Relaxed crystal structures

MnCuZn6 (P4/mmm), relaxed in r2SCAN:
{"group": "P4/mmm", "cell": {"a": 3.92, "c": 7.034}, "sites": [["Mn", "1a", 0, 0, 0], ["Cu", "1b", 0, 0, 0.5], ["Zn", "1c", 0.5, 0.5, 0], ["Zn", "1d", 0.5, 0.5, 0.5], ["Zn", "4i", 0, 0.5, 0.2565]]}

Ni6InAs (P4/mmm), relaxed in r2SCAN:
{"group": "P4/mmm", "cell": {"a": 3.625, "c": 7.216}, "sites": [["Ni", "1a", 0, 0, 0], ["Ni", "1b", 0, 0, 0.5], ["Ni", "4i", 0, 0.5, 0.2662], ["In", "1c", 0.5, 0.5, 0], ["As", "1d", 0.5, 0.5, 0.5]]}

VPd6Cd (P4/mmm), relaxed in r2SCAN:
{"group": "P4/mmm", "cell": {"a": 3.922, "c": 7.877}, "sites": [["V", "1a", 0, 0, 0], ["Pd", "1c", 0.5, 0.5, 0], ["Pd", "1d", 0.5, 0.5, 0.5], ["Pd", "4i", 0, 0.5, 0.2358], ["Cd", "1b", 0, 0, 0.5]]}

CrNi6Zn (P4/mmm), relaxed in r2SCAN:
{"group": "P4/mmm", "cell": {"a": 3.529, "c": 7.024}, "sites": [["Cr", "1a", 0, 0, 0], ["Ni", "1c", 0.5, 0.5, 0], ["Ni", "1d", 0.5, 0.5, 0.5], ["Ni", "4i", 0, 0.5, 0.2479], ["Zn", "1b", 0, 0, 0.5]]}
